Relaxed structures: P-4m2 InGaSb2(100) [zincblende (110)] on I-42d AgAlTe2(101)

3 cells of InGaSb2(100) on 2 of AgAlTe2(101), with [001] along [010]; the film is strained by +2.0% and −0.8% in the plane and +0.0% along its normal. The learned potential PET-MAD placed the film on the substrate, for up to three pairs of terminations. DFT then relaxed up to 6 Å on each side of the interface, with the rest of the substrate held and the rest of the film rigid, and the same atoms of each slab alone.

The interface (16 Ag, 16 Al, 15 Ga, 15 In, 30 Sb and 32 Te atoms), relaxed in r2SCAN+rVV10:
124
Lattice="6.3378 0 0 0 13.5972 0 0 0 57.6" pbc="T T F"
Te 4.115 3.923 7.022
Te 0.946 10.721 7.022
Ag 6.101 2.425 7.84
Ag 2.933 9.223 7.84
Ag 5.958 5.281 8.492
Ag 2.79 12.079 8.492
Te 1.749 1.103 8.952
Te 4.918 7.901 8.952
Al 3.259 3.264 9.369
Al 0.09 10.063 9.369
Te 1.759 5.293 10.191
Te 4.928 12.092 10.191
Al 0.016 0.611 10.87
Al 3.185 7.41 10.87
Te 4.763 2.606 11.442
Te 1.594 9.405 11.442
Ag 0 4.735 12.273
Ag 3.169 11.534 12.273
Te 1.456 0.005 12.974
Te 4.625 6.804 12.974
Ag 3.169 2.074 13.675
Ag 0 8.873 13.675
Te 1.584 4.203 14.49
Te 4.753 11.002 14.49
Al 3.169 6.212 15.077
Al 0 13.011 15.077
Te 4.882 1.482 15.778
Te 1.713 8.281 15.778
Al 0 3.551 16.479
Al 3.169 10.35 16.479
Te 4.753 5.56 17.066
Te 1.584 12.359 17.066
Ag 3.169 0.89 17.88
Ag 0 7.689 17.88
Te 1.456 2.959 18.581
Te 4.625 9.758 18.581
Ag 3.169 5.028 19.282
Ag 0 11.827 19.282
Te 4.753 0.359 20.097
Te 1.584 7.157 20.097
Al 0 2.368 20.684
Al 3.169 9.166 20.684
Te 4.882 4.436 21.385
Te 1.713 11.235 21.385
Al 0 6.505 22.086
Al 3.169 13.304 22.086
Te 1.584 1.716 22.673
Te 4.753 8.514 22.673
Ag 3.137 3.847 23.446
Ag 6.309 10.672 23.48
Te 1.489 5.934 24.145
Te 4.639 12.775 24.229
Ag 3.063 8.106 24.821
Ag 0.134 1.169 25.036
Te 4.745 3.305 25.612
Te 1.56 10.215 25.74
Al 6.221 5.442 26.145
Al 3.251 12.105 26.361
Te 4.856 7.497 26.84
Te 1.819 0.551 27.258
Al 3.227 2.81 27.676
Al 0.199 9.272 27.824
Te 1.147 4.346 28.141
Te 5.12 11.608 28.236
In 1.735 8.887 30.017
In 2.16 0.306 30.294
Sb 3.774 2.603 30.319
Sb 3.964 7.154 30.284
Sb 3.362 11.333 30.444
In 2.291 5.004 30.7
Sb 0.247 0.21 32.37
Ga 5.298 2.559 32.531
Sb 0.329 9.32 32.476
Ga 5.133 11.513 32.504
Sb 0.218 4.923 32.557
Ga 5.018 7.202 32.66
In 1.961 0.265 34.664
Sb 3.685 2.521 34.692
In 1.988 4.781 34.731
In 1.987 9.378 34.73
Sb 3.677 11.621 34.742
Sb 3.602 7.084 34.857
Sb 0.288 0.28 36.96
Ga 5.167 2.546 36.958
Sb 0.288 4.812 36.96
Ga 5.167 7.078 36.958
Sb 0.288 9.345 36.96
Ga 5.167 11.611 36.958
In 2.005 0.279 39.183
Sb 3.676 2.546 39.18
In 2.005 4.811 39.183
Sb 3.676 7.078 39.18
In 2.005 9.343 39.183
Sb 3.676 11.611 39.18
Sb 0.288 0.28 41.404
Ga 5.167 2.546 41.402
Sb 0.288 4.812 41.404
Ga 5.167 7.078 41.402
Sb 0.288 9.345 41.404
Ga 5.167 11.611 41.402
In 2.005 0.279 43.627
Sb 3.676 2.546 43.624
In 2.005 4.811 43.627
Sb 3.676 7.078 43.624
In 2.005 9.343 43.627
Sb 3.676 11.611 43.624
Sb 0.288 0.28 45.847
Ga 5.167 2.546 45.846
Sb 0.288 4.812 45.847
Ga 5.167 7.078 45.846
Sb 0.288 9.345 45.847
Ga 5.167 11.611 45.846
Sb 3.624 2.546 48.017
Sb 3.624 7.078 48.017
Sb 3.624 11.61 48.017
In 1.928 0.28 48.172
In 1.928 4.812 48.172
In 1.928 9.345 48.172
Ga 5.599 2.543 49.761
Ga 5.599 7.075 49.761
Ga 5.599 11.608 49.761
Sb 0.439 0.275 50.6
Sb 0.439 4.808 50.6
Sb 0.439 9.34 50.6

The strained slab of P-4m2 InGaSb2(100) [zincblende (110)] alone (15 Ga, 15 In and 30 Sb atoms), relaxed in r2SCAN+rVV10:
60
Lattice="6.3378 0 0 0 13.5972 0 0 0 33.6" pbc="T T F"
Sb 3.94 11.617 6.55
Sb 3.94 2.552 6.55
Sb 3.94 7.084 6.55
In 2.474 0.286 7.266
In 2.474 4.818 7.266
In 2.474 9.351 7.266
Ga 5.144 2.553 8.925
Ga 5.144 7.085 8.925
Ga 5.144 11.617 8.925
Sb 0.277 0.286 8.966
Sb 0.278 4.819 8.966
Sb 0.278 9.351 8.966
In 2.025 0.283 11.192
Sb 3.708 2.549 11.191
In 2.026 4.816 11.192
Sb 3.708 7.082 11.191
In 2.025 9.348 11.192
Sb 3.708 11.614 11.191
Sb 0.311 0.278 13.413
Ga 5.189 2.544 13.411
Sb 0.311 4.81 13.413
Ga 5.189 7.076 13.411
Sb 0.311 9.343 13.413
Ga 5.189 11.608 13.411
In 2.027 0.277 15.636
Sb 3.699 2.544 15.633
In 2.027 4.809 15.636
Sb 3.699 7.076 15.633
In 2.027 9.341 15.636
Sb 3.699 11.609 15.633
Sb 0.311 0.278 17.857
Ga 5.189 2.544 17.855
Sb 0.311 4.81 17.857
Ga 5.189 7.076 17.855
Sb 0.311 9.343 17.857
Ga 5.189 11.608 17.855
In 2.027 0.277 20.079
Sb 3.699 2.544 20.076
In 2.027 4.809 20.079
Sb 3.699 7.076 20.076
In 2.027 9.341 20.079
Sb 3.699 11.609 20.076
Sb 0.311 0.278 22.3
Ga 5.189 2.544 22.298
Sb 0.311 4.81 22.3
Ga 5.189 7.076 22.298
Sb 0.311 9.343 22.3
Ga 5.189 11.608 22.298
Sb 3.646 2.544 24.47
Sb 3.646 7.076 24.47
Sb 3.646 11.608 24.47
In 1.95 0.278 24.625
In 1.95 4.81 24.625
In 1.95 9.343 24.625
Ga 5.622 2.541 26.214
Ga 5.622 7.073 26.214
Ga 5.622 11.606 26.214
Sb 0.462 0.273 27.052
Sb 0.462 4.806 27.052
Sb 0.462 9.338 27.052

The interface (16 Ag, 16 Al, 15 Ga, 15 In, 30 Sb and 32 Te atoms), relaxed in r2SCAN+rVV10:
124
Lattice="6.3378 0 0 0 13.5972 0 0 0 57.6" pbc="T T F"
Te 4.115 3.923 7.15
Te 0.946 10.721 7.15
Ag 6.101 2.425 7.968
Ag 2.933 9.223 7.968
Ag 5.958 5.281 8.62
Ag 2.79 12.079 8.62
Te 1.749 1.103 9.08
Te 4.918 7.901 9.08
Al 3.259 3.264 9.497
Al 0.09 10.063 9.497
Te 1.759 5.293 10.32
Te 4.928 12.092 10.32
Al 0.016 0.611 10.999
Al 3.185 7.41 10.999
Te 4.763 2.606 11.57
Te 1.594 9.405 11.57
Ag 0 4.735 12.402
Ag 3.169 11.534 12.402
Te 1.456 0.005 13.103
Te 4.625 6.804 13.103
Ag 3.169 2.074 13.803
Ag 0 8.873 13.803
Te 1.584 4.203 14.618
Te 4.753 11.002 14.618
Al 3.169 6.212 15.205
Al 0 13.011 15.205
Te 4.882 1.482 15.906
Te 1.713 8.281 15.906
Al 0 3.551 16.607
Al 3.169 10.35 16.607
Te 4.753 5.56 17.194
Te 1.584 12.359 17.194
Ag 3.169 0.89 18.009
Ag 0 7.689 18.009
Te 1.456 2.959 18.71
Te 4.625 9.758 18.71
Ag 3.169 5.028 19.411
Ag 0 11.827 19.411
Te 4.753 0.359 20.225
Te 1.584 7.157 20.225
Al 0 2.368 20.812
Al 3.169 9.166 20.812
Te 4.882 4.436 21.513
Te 1.713 11.235 21.513
Al 0 6.505 22.214
Al 3.169 13.304 22.214
Te 1.584 1.716 22.802
Te 4.753 8.514 22.802
Ag 6.306 10.64 23.547
Ag 3.177 3.845 23.647
Te 1.521 6.003 24.312
Te 4.637 12.686 24.299
Ag 6.177 1.274 24.914
Ag 3.294 8.024 25.186
Te 1.537 10.161 25.747
Te 4.802 3.429 25.898
Al 0.139 5.343 26.427
Al 3.052 12.272 26.353
Te 1.863 0.886 26.838
Te 4.962 7.302 27.389
Al 6.277 9.596 27.727
Al 3.485 2.562 28.04
Te 1.994 4.878 28.303
Te 4.126 11.006 28.378
Sb 0.461 0.187 30.037
Ga 4.928 2.131 30.107
Sb 0.079 4.545 30.346
Sb 0.48 9.365 30.325
Ga 5.426 7.072 30.359
Ga 5.401 11.666 30.694
In 1.86 0.292 32.444
Sb 3.699 6.924 32.424
Sb 3.7 2.436 32.49
In 1.985 4.661 32.48
In 2.19 9.27 32.566
Sb 3.625 11.653 32.635
Ga 5.156 2.466 34.729
Sb 0.292 4.725 34.722
Ga 5.174 6.983 34.704
Sb 0.302 9.255 34.675
Sb 0.281 0.219 34.751
Ga 5.188 11.547 34.763
In 2.004 0.199 36.946
Sb 3.675 2.466 36.943
In 2.004 4.731 36.946
Sb 3.675 6.999 36.943
In 2.004 9.264 36.946
Sb 3.675 11.531 36.943
Sb 0.287 0.2 39.167
Ga 5.166 2.466 39.165
Sb 0.287 4.732 39.167
Ga 5.166 6.998 39.165
Sb 0.287 9.265 39.167
Ga 5.166 11.531 39.165
In 2.004 0.199 41.39
Sb 3.675 2.466 41.387
In 2.004 4.731 41.39
Sb 3.675 6.999 41.387
In 2.004 9.264 41.39
Sb 3.675 11.531 41.387
Sb 0.287 0.2 43.611
Ga 5.166 2.466 43.609
Sb 0.287 4.732 43.611
Ga 5.166 6.998 43.609
Sb 0.287 9.265 43.611
Ga 5.166 11.531 43.609
In 2.004 0.199 45.834
Sb 3.675 2.466 45.831
In 2.004 4.731 45.834
Sb 3.675 6.999 45.831
In 2.004 9.264 45.834
Sb 3.675 11.531 45.831
Sb 0.243 0.197 48.052
Ga 5.117 2.464 48.104
Sb 0.243 4.73 48.052
Ga 5.117 6.996 48.104
Sb 0.243 9.262 48.052
Ga 5.117 11.529 48.104
In 2.453 0.197 49.743
In 2.453 4.729 49.743
In 2.453 9.262 49.743
Sb 3.893 2.462 50.482
Sb 3.893 6.994 50.482
Sb 3.893 11.526 50.482

The strained slab of P-4m2 InGaSb2(100) [zincblende (110)] alone (15 Ga, 15 In and 30 Sb atoms), relaxed in r2SCAN+rVV10:
60
Lattice="6.3378 0 0 0 13.5972 0 0 0 33.6" pbc="T T F"
Sb 0.541 0.21 6.536
Sb 0.542 4.742 6.537
Sb 0.541 9.274 6.536
Ga 5.71 2.475 7.392
Ga 5.711 7.007 7.392
Ga 5.711 11.54 7.391
In 2.051 0.213 8.95
In 2.052 9.278 8.95
In 2.052 4.746 8.95
Sb 3.74 2.48 9.143
Sb 3.74 7.012 9.143
Sb 3.74 11.545 9.143
Sb 0.404 0.209 11.27
Ga 5.27 2.476 11.332
Sb 0.404 4.741 11.271
Ga 5.271 7.008 11.331
Sb 0.405 9.273 11.271
Ga 5.271 11.54 11.331
In 2.085 0.2 13.528
Sb 3.757 2.467 13.525
In 2.085 4.732 13.528
Sb 3.757 7 13.525
In 2.085 9.265 13.528
Sb 3.757 11.532 13.525
Sb 0.369 0.201 15.749
Ga 5.247 2.467 15.747
Sb 0.369 4.734 15.749
Ga 5.247 7 15.747
Sb 0.369 9.266 15.749
Ga 5.247 11.532 15.747
In 2.085 0.2 17.972
Sb 3.757 2.467 17.969
In 2.085 4.732 17.972
Sb 3.757 7 17.969
In 2.085 9.265 17.972
Sb 3.757 11.532 17.969
Sb 0.369 0.201 20.193
Ga 5.247 2.467 20.191
Sb 0.369 4.734 20.193
Ga 5.247 7 20.191
Sb 0.369 9.266 20.193
Ga 5.247 11.532 20.191
In 2.085 0.2 22.415
Sb 3.757 2.467 22.412
In 2.085 4.732 22.415
Sb 3.757 7 22.412
In 2.085 9.265 22.415
Sb 3.757 11.532 22.412
Sb 0.324 0.198 24.634
Sb 0.324 4.731 24.634
Sb 0.324 9.263 24.634
Ga 5.199 2.465 24.686
Ga 5.199 6.997 24.686
Ga 5.199 11.53 24.686
In 2.534 0.198 26.325
In 2.534 4.73 26.325
In 2.534 9.263 26.325
Sb 3.975 2.463 27.064
Sb 3.975 6.995 27.064
Sb 3.975 11.527 27.064

The interface (16 Ag, 16 Al, 15 Ga, 15 In, 30 Sb and 32 Te atoms), relaxed in r2SCAN+rVV10:
124
Lattice="6.3378 0 0 0 13.5972 0 0 0 57.6" pbc="T T F"
Te 1.656 1.178 7.13
Te 4.825 7.977 7.13
Te 1.634 5.383 8.088
Te 4.803 12.182 8.088
Al 2.753 3.091 8.382
Al 5.922 9.889 8.382
Al 0.004 0.51 9.007
Al 3.173 7.308 9.007
Te 4.884 2.64 9.736
Te 1.715 9.439 9.736
Ag 0.147 4.862 10.385
Ag 3.316 11.66 10.385
Te 4.602 6.777 11.157
Te 1.433 13.576 11.157
Ag 3.149 2.061 11.836
Ag 6.318 8.859 11.836
Te 1.584 4.203 12.678
Te 4.753 11.002 12.678
Al 3.169 6.212 13.265
Al 0 13.011 13.265
Te 4.882 1.482 13.966
Te 1.713 8.281 13.966
Al 0 3.551 14.667
Al 3.169 10.35 14.667
Te 4.753 5.56 15.254
Te 1.584 12.359 15.254
Ag 3.169 0.89 16.069
Ag 0 7.689 16.069
Te 1.456 2.959 16.77
Te 4.625 9.758 16.77
Ag 3.169 5.028 17.471
Ag 0 11.827 17.471
Te 4.753 0.359 18.285
Te 1.584 7.157 18.285
Al 0 2.368 18.873
Al 3.169 9.166 18.873
Te 4.882 4.436 19.574
Te 1.713 11.235 19.574
Al 0 6.505 20.274
Al 3.169 13.304 20.274
Te 1.584 1.716 20.862
Te 4.753 8.514 20.862
Ag 3.169 3.845 21.676
Ag 0 10.643 21.676
Te 1.456 5.913 22.377
Te 4.625 12.712 22.377
Ag 0 1.184 23.078
Ag 3.169 7.982 23.078
Te 4.743 3.303 23.851
Te 1.61 10.146 23.924
Al 0.018 5.283 24.452
Al 3.169 12.173 24.526
Te 4.941 7.437 25.081
Te 1.648 0.561 25.287
Al 3.163 2.66 25.862
Al 0.015 9.524 25.901
Te 1.613 4.696 26.395
Te 4.755 11.509 26.628
Ag 3.597 6.621 27.319
Ag 0.06 0.105 27.633
Te 4.744 2.354 27.889
Ag 3.228 9.642 27.867
Te 0.927 8.15 27.971
Ag 5.737 5.011 28.438
In 3.76 6.255 29.981
Sb 1.458 13.542 29.977
In 3.058 2.259 30.187
Sb 1.466 4.573 30.27
In 3.132 11.393 30.414
Sb 2.12 8.734 30.525
Sb 5.007 2.209 32.295
Sb 5.144 11.269 32.338
Ga 0.204 13.584 32.346
Sb 5.089 6.653 32.438
Ga 0.165 8.933 32.444
Ga 0.244 4.417 32.541
In 3.395 2.137 34.588
In 3.335 6.71 34.623
Sb 1.692 8.996 34.638
In 3.369 11.266 34.584
Sb 1.66 13.516 34.597
Sb 1.724 4.402 34.709
Sb 5.063 2.171 36.845
Ga 0.184 4.438 36.843
Sb 5.063 6.704 36.845
Ga 0.184 8.97 36.843
Sb 5.063 11.236 36.845
Ga 0.184 13.502 36.843
In 3.346 2.17 39.068
Sb 1.675 4.438 39.065
In 3.346 6.703 39.068
Sb 1.675 8.97 39.065
In 3.346 11.235 39.068
Sb 1.675 13.503 39.065
Sb 5.063 2.171 41.289
Ga 0.184 4.438 41.287
Sb 5.063 6.704 41.289
Ga 0.184 8.97 41.287
Sb 5.063 11.236 41.289
Ga 0.184 13.502 41.287
In 3.346 2.17 43.511
Sb 1.675 4.438 43.508
In 3.346 6.703 43.511
Sb 1.675 8.97 43.508
In 3.346 11.235 43.511
Sb 1.675 13.503 43.508
Sb 5.063 2.171 45.732
Ga 0.184 4.438 45.73
Sb 5.063 6.704 45.732
Ga 0.184 8.97 45.73
Sb 5.063 11.236 45.732
Ga 0.184 13.502 45.73
Sb 1.727 4.437 47.902
Sb 1.727 8.97 47.902
Sb 1.727 13.502 47.902
In 3.423 2.172 48.057
In 3.423 6.704 48.057
In 3.423 11.236 48.057
Ga 6.089 4.435 49.646
Ga 6.089 8.967 49.646
Ga 6.089 13.499 49.646
Sb 4.912 2.167 50.484
Sb 4.912 6.699 50.484
Sb 4.912 11.232 50.484
